Relaxed structures: amorphous Si80Mg20 oxynitride with 39% N

A learned potential made each cell by melting and quenching, and DFT then relaxed it at 0 K.

A cell of the glass, with its volume free (Mg8N24O38Si33), relaxed in r2SCAN+rVV10:
103
Lattice="10.8031 0 0 0 10.8031 0 0 0 10.8031" pbc="T T T"
Si 8.021 1.895 0.048
Si 3.483 5.903 0.112
O 6.424 1.476 0.239
O 7.384 9.455 0.301
Si 6.582 5.733 0.383
Si 4.886 1.954 0.452
O 6.087 7.194 0.798
N 3.729 0.739 0.897
Si 1.106 3.891 0.926
N 10.212 4.402 0.888
Mg 1.701 7.876 0.911
O 1.249 0.129 1.092
O 9.798 9.501 1.112
N 2.607 4.728 1.169
Si 6.925 8.395 1.41
N 3.618 6.992 1.543
O 8.655 2.208 1.558
O 4.839 3.037 1.665
O 6.79 4.776 1.716
O 0.186 7.374 1.913
N 0.657 2.674 2.083
Si 9.77 3.258 2.128
O 8.201 7.683 2.091
Si 9.728 8.26 2.195
O 5.76 9.023 2.344
Si 0.842 1.037 2.356
Si 3.204 5.584 2.49
O 3.276 9.472 2.52
Si 3.75 0.249 2.558
Si 4.332 8.202 2.58
Si 5.69 4.008 2.65
O 10.357 0.598 3.224
N 4.589 5.114 3.414
O 1.994 6.018 3.397
O 2.161 0.745 3.479
O 9.324 3.76 3.606
N 4.918 0.626 3.65
O 9.606 8.885 3.704
O 6.275 3.081 3.821
N 4.461 7.785 4.219
Si 9.926 10.3 4.354
Si 5.37 1.945 4.615
Si 4.56 6.217 4.773
Mg 5.023 9.745 4.842
Si 1.64 5.731 4.921
O 9.521 6.136 4.929
Si 9.85 4.441 5.004
Si 1.896 0.128 5.084
N 0.754 4.35 5.092
O 0.583 10.001 5.058
O 8.679 0.065 5.199
O 4.033 2.63 5.325
O 1.048 7.278 5.288
O 3.132 10.058 5.587
N 3.139 5.735 5.74
Mg 2.208 3.158 5.812
Si 10.367 7.056 5.948
N 6.299 1.535 6
O 1.46 1.277 6.136
Si 7.381 0.257 6.207
Mg 2.415 8.36 6.242
O 6.497 9.669 6.226
O 5.431 6.294 6.251
N 9.069 3.984 6.455
O 9.847 8.401 6.649
Mg 4.69 2.361 7.145
O 0.067 6.018 7.171
Si 3.992 6.164 7.164
Mg 5.869 8.16 7.32
Mg 7.623 2.888 7.365
O 8.137 0.851 7.589
Si 9.517 5.124 7.582
N 2.191 2.904 7.804
O 8.437 6.317 7.788
N 3.749 7.739 7.76
Si 1.084 1.324 7.874
O 5.97 3.621 8.029
O 1.248 8.323 8.022
N 10.742 10.624 8.002
Si 10.503 8.972 8.078
O 10.465 2.157 8.247
O 3.854 4.92 8.181
Si 9.505 0.859 8.538
Mg 1.346 4.867 8.686
O 6.707 7.855 8.927
O 10.162 4.814 9.073
Si 8.125 7.207 9.139
Si 2.568 7.99 9.061
Si 4.974 4.154 9.155
N 2.111 0.889 9.322
N 9.348 8.542 9.325
Si 2.607 2.501 9.367
N 4.249 2.708 9.804
N 2.3 6.472 9.842
N 8.187 3.219 9.858
N 8.92 0.563 10.113
O 1.495 3.41 10.21
Si 9.12 4.53 10.339
N 2.566 9.116 10.316
N 5.086 5.284 10.408
N 8.072 5.94 10.368
Si 8.907 9.724 10.581
Si 2.424 10.73 10.702

A cell of the glass, with its volume free (Mg8N24O36Si32), relaxed in r2SCAN+rVV10:
100
Lattice="10.4548 0 0 0 10.4548 0 0 0 10.4548" pbc="T T T"
O 9.027 3.234 0.319
O 10.059 6.67 0.29
Mg 7.277 2.188 0.535
N 7.137 6.588 0.513
O 1.22 9.562 0.493
Mg 9.66 9.738 0.519
N 2.178 6.226 0.628
Si 5.99 5.455 0.936
N 3.516 3.026 1.045
Si 3.58 7.011 0.968
O 8.261 0.576 1.188
O 0.508 1.907 1.412
Si 2.192 1.915 1.526
O 6.224 9.323 1.489
Si 9.771 3.022 1.736
N 6.391 3.871 1.668
O 3.389 8.451 1.677
N 4.652 6.086 1.941
Si 2.036 9.277 1.94
Si 4.846 3.153 2.051
Si 7.538 9.929 2.08
Mg 0.9 6.331 2.232
O 8.858 8.886 2.202
O 0.169 4.357 2.325
N 2.672 0.373 2.448
N 5.316 1.653 2.754
N 0.974 8.342 2.789
N 8.655 2.647 2.96
Si 4.244 0.405 3.186
O 1.97 2.661 3.203
Si 7.366 3.659 3.245
Si 9.925 8.475 3.392
Si 3.868 5.507 3.463
N 4.487 3.931 3.557
Si 1.256 4.09 3.595
O 7.627 5.212 3.557
N 2.196 5.449 3.566
O 7.275 10.267 3.72
O 4.773 9.432 3.773
O 9.437 7.015 3.967
O 6.873 7.66 3.985
Si 6.251 9.098 4.319
Si 4.975 2.54 4.373
Si 7.946 6.516 4.397
Mg 1.996 1.236 4.533
Mg 8.438 1.343 4.513
O 9.756 9.581 4.561
O 3.964 1.225 4.667
N 6.691 2.898 4.815
O 4.333 6.438 4.844
O 0.347 3.724 4.915
N 1.883 10.068 5.725
Si 0.217 10.068 5.85
N 10.055 1.205 5.872
O 6.29 9.268 5.918
O 4.526 3.114 6.046
O 7.843 6.168 5.963
O 1.994 7.289 5.991
Si 0.215 2.76 6.243
Si 3.552 6.873 6.175
O 1.918 2.517 6.446
Si 6.223 3.193 6.47
O 10.431 6.073 6.867
O 10.29 8.814 6.966
Si 2.923 9.983 7.006
Si 3.397 2.453 7.112
Si 0.8 7.422 7.107
O 6.388 1.782 7.21
N 3.981 8.473 7.161
O 3.806 0.879 7.276
N 6.203 4.582 7.445
Si 5.764 8.767 7.361
N 9.764 3.433 7.466
Si 7.252 5.96 7.458
N 3.817 6.006 7.66
O 6.347 7.289 7.772
Si 9.917 5.002 8.001
Si 4.724 4.733 8.434
O 2.198 9.809 8.445
Mg 8.67 9.894 8.427
N 3.742 3.308 8.518
N 6.285 9.774 8.547
N 8.519 5.853 8.606
Si 3.313 7.391 8.579
Si 6.367 1.022 8.701
N 1.583 7.353 8.655
O 7.951 1.215 9.073
Mg 9.572 2.273 9.158
O 0.594 4.923 9.181
O 10.365 0.387 9.276
Si 1.485 0.128 9.656
O 8.56 8.473 9.762
N 5.48 1.728 9.93
Si 1.033 6.296 9.933
O 4.217 7.62 9.925
Si 3.887 2.284 9.967
O 5.18 5.046 9.956
Si 8.524 6.821 10.08
N 2.435 1.36 10.215
Mg 6.297 8.453 10.255

A cell of the glass, with its volume free (Mg8N24O38Si33), relaxed in r2SCAN+rVV10:
103
Lattice="10.6546 0 0 0 10.6546 0 0 0 10.6546" pbc="T T T"
O 4.625 3.332 0.325
Si 9.084 7.385 0.278
N 10.171 3.515 0.405
N 10.406 6.3 0.414
Mg 1.259 7.902 0.385
O 1.585 9.825 0.394
O 7.56 6.878 0.591
Si 3.798 1.952 0.842
Si 6.226 6.031 0.793
O 5.125 9.469 0.775
N 2.217 2.884 0.902
O 5.337 1.326 1.339
Si 3.415 6.789 1.321
O 9.466 8.582 1.346
O 5.082 6.985 1.483
Mg 3.229 9.776 1.461
O 8.105 1.807 1.695
Si 9.428 2.812 1.77
O 6.453 4.829 1.786
O 2.584 7.988 1.95
O 2.985 5.471 2.129
Si 6.582 1.504 2.347
N 2.951 1.09 2.382
Mg 10.368 5.456 2.371
Si 1.953 2.503 2.525
O 8.731 4.123 2.523
Mg 5.801 8.911 2.532
N 0.179 2.412 2.776
Si 9.54 8.413 3.013
O 6.63 0.07 3.14
Si 7.156 4.198 3.115
N 9.238 6.807 3.306
O 4.164 9.628 3.265
N 6.162 2.824 3.39
O 0.403 8.875 3.45
N 3.095 3.437 3.689
Si 2.816 5.166 3.723
Si 3.452 0.311 3.831
O 8.556 9.399 3.809
O 1.119 5.15 3.928
Si 4.667 2.894 4.307
Si 10.228 2.02 4.358
N 7.161 5.191 4.473
O 10.457 0.465 4.627
O 8.732 2.443 4.567
Si 7.217 10.002 4.564
O 4.358 1.341 4.741
Si 8.612 6.137 4.681
N 3.531 6.266 4.749
Si 0.749 9.816 4.721
Mg 3.815 8.436 4.766
N 6.179 8.65 4.848
N 2.322 10.377 4.927
O 0.589 2.92 5.33
Si 0.452 4.558 5.343
O 9.595 4.993 5.278
N 5.072 3.777 5.745
O 7.378 0.31 5.786
O 8.259 7.113 5.91
Si 6.382 4.9 5.968
O 0.358 8.987 6.111
Mg 7.917 2.033 6.24
Si 6.783 7.778 6.194
Mg 2.196 1.335 6.282
Si 3.981 6.464 6.367
N 5.756 6.391 6.589
O 1.046 5.198 6.685
N 3.56 8.054 6.796
O 0.494 0.795 7.134
O 7.359 4.112 7.073
N 2.604 2.985 7.232
Si 4.12 3.678 7.188
O 3.908 0.302 7.481
O 7.219 8.637 7.539
Si 0.411 9.804 7.496
N 3.538 5.308 7.655
Si 1.945 4.436 7.812
Si 3.474 9.334 7.829
N 8.963 2.323 8.011
Si 10.068 1.179 8.396
N 4.995 2.896 8.427
N 9.584 10.123 8.358
Si 8.211 3.728 8.467
N 1.862 9.653 8.452
Si 4.466 1.264 8.738
Si 8.289 9.04 8.697
O 9.12 5.005 8.927
Mg 4.26 6.756 9.008
O 4.611 8.873 9.019
O 5.82 0.552 9.268
N 1.107 4.299 9.291
O 9.137 7.805 9.363
N 0.621 1.398 9.645
Si 1.824 0.163 9.818
O 7.197 3.533 9.756
Si 5.597 3.751 9.798
O 7.28 9.358 9.949
N 3.37 0.973 10.05
Si 10.32 4.935 10.031
O 5.579 5.479 9.999
Si 5.709 9.747 9.978
Si 1.016 2.91 10.377
O 2.958 6.801 10.425

A cell of the glass, with its volume free (Mg8N24O38Si33), relaxed in r2SCAN+rVV10:
103
Lattice="10.8149 0 0 0 10.8149 0 0 0 10.8149" pbc="T T T"
N 10.397 5.169 0.042
Si 2.712 9.57 0.212
Si 9.819 1.453 0.348
Si 2.469 1.893 0.524
O 6.506 2.953 0.625
O 7.711 9.167 0.58
O 0.676 1.881 0.741
Si 5.719 4.391 0.927
N 2.892 0.312 1.013
O 6.762 5.713 0.953
N 1.572 6.013 1.611
O 10.348 9.779 1.553
Si 10.737 5.382 1.652
N 3.053 8.645 1.674
O 2.367 2.993 1.833
N 9.035 1.455 1.857
Mg 8.385 10.228 1.977
Si 3.56 10.173 2.321
Si 0.785 2.592 2.395
N 4.974 4.244 2.417
N 10.435 3.84 2.489
O 9.735 6.474 2.534
Si 2.035 7.433 2.537
O 5.126 10.303 2.619
O 7.622 3.836 2.684
Mg 3.074 4.777 2.662
Si 8.978 2.819 2.856
Mg 0.615 10.337 3.102
Mg 8.008 5.738 3.179
Si 6.07 3.379 3.345
N 0.869 8.329 3.27
O 5.823 1.8 3.446
O 8.85 8.834 3.44
Si 10.162 7.796 3.518
N 0.738 1.563 3.64
O 2.676 10.634 3.592
O 2.772 6.491 3.822
Si 5.739 0.254 3.933
O 7.298 10.605 3.978
O 8.667 2.613 4.473
O 9.914 10.779 4.723
Si 8.538 9.835 4.782
O 6.346 3.907 4.867
Si 3.029 0.489 5.06
O 3.479 2.091 5.112
O 9.999 7.512 5.077
Si 0.189 1.198 5.203
N 8.627 5.32 5.223
N 4.645 10.659 5.211
O 3.177 4.531 5.346
Si 2.237 5.923 5.322
Si 7.943 3.822 5.387
N 0.692 5.458 5.714
N 1.534 0.214 5.902
Si 9.957 6.148 5.924
O 10.707 2.43 6.181
N 8.128 9.212 6.225
Si 3.59 3.249 6.253
O 2.88 6.829 6.502
O 6.25 1.197 6.669
Si 5.141 0.012 6.852
O 7.707 3.264 6.927
Mg 0.818 3.945 7.022
O 9.156 0.686 7.345
O 2.361 2.771 7.278
Si 1.286 10.217 7.43
Si 6.3 2.578 7.502
N 4.806 3.487 7.514
O 9.727 6.723 7.497
Si 9.015 9.963 7.473
Mg 6.917 8.246 7.553
N 5.32 9.381 7.6
O 3.936 0.816 7.688
Mg 9.456 2.413 7.744
O 2.57 9.264 7.657
N 10.672 9.312 7.659
Si 2.687 6.55 8.091
Si 2.739 1.615 8.414
O 10.31 4.08 8.366
Si 10.552 7.781 8.448
Si 3.982 8.955 8.449
O 1.465 0.639 8.581
N 2.658 5.005 8.741
O 1.217 7.076 8.726
O 8.047 9.515 8.729
O 3.892 7.365 8.787
O 6.611 2.141 9.02
Si 4.006 4.055 9.104
N 7.003 7.281 9.379
N 7.809 4.586 9.578
Si 9.518 4.313 9.757
N 3.139 2.498 9.861
O 3.855 9.636 9.919
N 9.795 8.122 9.993
Si 8.038 8.462 10.019
N 9.118 2.6 10.134
Si 7.441 2.988 10.115
Si 6.719 5.82 10.053
O 9.985 0.128 10.246
N 5.136 4.822 10.159
Mg 1.407 5.736 10.275
O 1.271 9.264 10.426
Si 10.502 9.471 10.804

A cell of the glass, with its volume free (Mg9N24O37Si32), relaxed in r2SCAN+rVV10:
102
Lattice="10.7625 0 0 0 10.7625 0 0 0 10.7625" pbc="T T T"
O 9.074 6.731 0.218
Mg 4.664 6.596 0.569
N 6.867 2.968 0.74
N 3.771 8.465 0.655
N 2.262 10.419 0.781
Si 6.36 4.55 0.925
Si 10.012 0.225 1.056
O 8.477 0.943 1.178
O 3.051 2.229 1.163
N 0.307 1.605 1.32
O 9.845 4.512 1.298
O 4.59 4.659 1.314
N 5.844 10.469 1.393
Si 1.918 1.116 1.598
Si 9.043 5.91 1.688
Si 2.638 9.116 1.841
Si 5.079 9.05 1.917
Si 3.534 3.54 2.046
Mg 6.459 1.51 2.17
N 7.371 5.473 2.152
O 10.08 9.785 2.205
Mg 0.187 3.343 2.353
N 5.545 7.523 2.353
O 1.43 8.242 2.42
N 9.842 6.936 2.792
O 4.746 2.886 2.933
N 2.143 4.009 2.861
Si 10.635 8.409 2.915
N 3.825 9.486 3.056
O 2.028 0.605 3.208
Si 6.51 6.515 3.291
N 6.707 1.932 4.087
O 7.601 7.493 4.163
Si 3.178 10.638 4.185
O 10.698 3.463 4.314
Si 5.157 2.398 4.421
Si 1.583 4.21 4.405
N 5.498 5.872 4.517
Mg 4.279 7.847 4.575
O 0.06 8.818 4.627
Mg 9.987 6.305 4.71
O 7.778 10.223 4.825
N 4.039 1.176 4.874
N 1.154 5.717 4.948
Si 7.478 1.058 5.192
O 9.08 1.432 5.201
Si 7.223 8.698 5.182
N 2.789 9.483 5.422
O 5.695 8.736 5.544
Si 10.235 2.514 5.561
O 2.235 3.356 5.625
N 4.745 3.389 5.799
Si 4.841 5.094 5.789
O 0.642 1.49 5.864
Si 1.256 9.012 5.885
Mg 9.63 10.247 5.922
Si 3.381 2.252 6.089
O 8.482 8.541 6.341
Si 1.788 6.115 6.405
N 3.527 6.193 6.386
N 9.198 5.926 6.533
O 6.867 1.226 6.713
O 1.282 7.628 6.766
O 9.776 3.316 6.878
N 0.575 10.049 7.056
Si 1.264 0.865 7.252
N 2.898 1.223 7.328
Si 8.679 7.272 7.341
Mg 3.651 10.036 7.422
Si 9.147 4.621 7.563
O 5.364 5.358 7.654
O 1.438 5.269 7.768
O 6.608 9.726 7.797
O 8.926 0.355 7.872
Si 4.157 6.48 7.939
Si 7.289 0.416 8.055
O 7.641 4.283 8.118
N 7.251 7.02 8.216
O 4.766 7.97 8.204
O 0.467 1.537 8.526
O 9.738 7.7 8.566
Si 6.321 8.359 8.622
Si 6.688 5.445 8.743
Mg 0.522 9.028 8.907
O 2.45 9.306 8.958
Si 9.914 0.823 9.144
O 9.84 5.02 9.064
Si 1.801 5.486 9.348
O 3.34 6.12 9.301
N 6.951 0.804 9.67
Si 10.015 6.538 9.723
O 4.512 10.524 9.69
O 9.165 2.224 9.778
O 0.862 6.774 9.906
O 6.427 8.835 10.153
N 10.166 10.363 10.227
O 1.591 4.236 10.258
N 6.189 5.516 10.296
Si 3.213 9.716 10.303
Mg 10.616 3.466 10.449
Si 5.967 10.404 10.5
Si 7.821 1.889 10.722

A cell of the glass, with its volume free (Mg8N24O38Si33), relaxed in r2SCAN+rVV10:
103
Lattice="10.7555 0 0 0 10.7555 0 0 0 10.7555" pbc="T T T"
O 7.755 0.76 0.101
O 9.109 2.974 0.204
Si 10.277 4.078 0.304
Si 6.121 7.857 0.307
N 3.203 2.426 0.729
N 5.964 9.534 0.713
Si 4.477 6.253 0.777
N 0.646 0.883 0.94
O 9.799 5.449 0.971
Si 8.186 1.962 1.08
O 0.779 3.656 1.308
Si 1.626 2.244 1.408
Mg 1.199 6.007 1.484
N 6.119 6.579 1.452
O 6.87 2.801 1.591
N 3.301 6.371 2.003
O 9.794 9.484 2.009
O 4.826 0.884 2.135
Mg 8.146 5.963 2.062
Si 10.354 0.256 2.174
Si 5.131 10.021 2.16
Si 3.866 2.171 2.318
N 9.062 1.371 2.439
Si 2.782 7.92 2.467
N 3.811 9.154 2.638
N 1.136 7.744 2.697
N 2.288 2.044 2.976
Si 10.359 8.316 3.022
Si 6.375 3.294 3.093
N 4.643 3.441 3.211
O 9.369 7.03 3.215
O 6.44 9.985 3.173
Mg 5.495 6.236 3.408
O 0.579 0.072 3.454
N 7.136 4.771 3.475
Si 8.609 1.851 4.043
Si 1.598 1.103 4.183
N 6.878 2.061 4.245
O 9.234 3.353 4.317
O 6.081 7.694 4.494
Si 6.231 9.277 4.573
O 10.113 8.851 4.665
Si 4.068 4.044 4.804
Si 8.076 4.421 4.856
O 2.774 0.324 4.95
O 9.101 0.665 5.023
O 0.63 1.986 5.108
O 2.471 4.457 5.103
O 4.813 5.444 5.096
Mg 10.106 6.774 5.147
O 5.144 10.065 5.431
O 7.649 9.329 5.457
Si 9.169 9.908 5.507
O 1.27 6.876 5.723
N 8.473 5.779 5.84
Si 6.302 2.392 5.887
N 4.597 2.852 5.942
Mg 7.338 7.403 5.949
Si 3.668 10.296 6.029
N 7.383 3.626 6.241
Si 1.857 5.373 6.307
O 3.065 8.807 6.312
Si 0.604 1.929 6.745
Mg 4.863 6.228 6.922
O 1.02 0.325 7.006
O 2.064 2.636 6.994
Si 2.133 7.682 6.987
O 9.621 9.77 7.032
O 6.51 1.305 7.081
O 0.511 4.944 7.086
Si 3.598 2.27 7.255
Si 7.728 4.926 7.259
O 5.871 7.834 7.268
N 3.988 0.547 7.377
N 2.889 6.165 7.451
N 10.106 2.588 7.575
O 8.33 7.73 7.728
Si 0.241 9.96 7.849
O 6.266 5.221 7.972
Si 5.55 0.487 8.116
N 1.109 8.447 8.115
Si 10.304 4.103 8.156
Si 6.883 8.371 8.394
N 8.902 5.169 8.534
N 3.788 3.018 8.783
N 6.542 9.983 8.758
Si 8.743 6.849 9.113
Mg 5.425 4.094 9.329
O 10.702 10.578 9.311
Mg 2.629 5.003 9.353
O 0.355 4.176 9.629
O 2.499 0.613 9.77
N 5.285 1.109 9.769
O 10.05 7.489 9.805
Si 0.902 7.825 9.754
N 7.308 7.543 9.858
Si 3.685 1.771 9.978
O 1.653 6.501 10.273
O 4.606 7.52 10.446
Si 1.169 10.671 10.388
Si 6.431 10.706 10.357
O 4.271 4.973 10.566
O 1.365 9.075 10.731
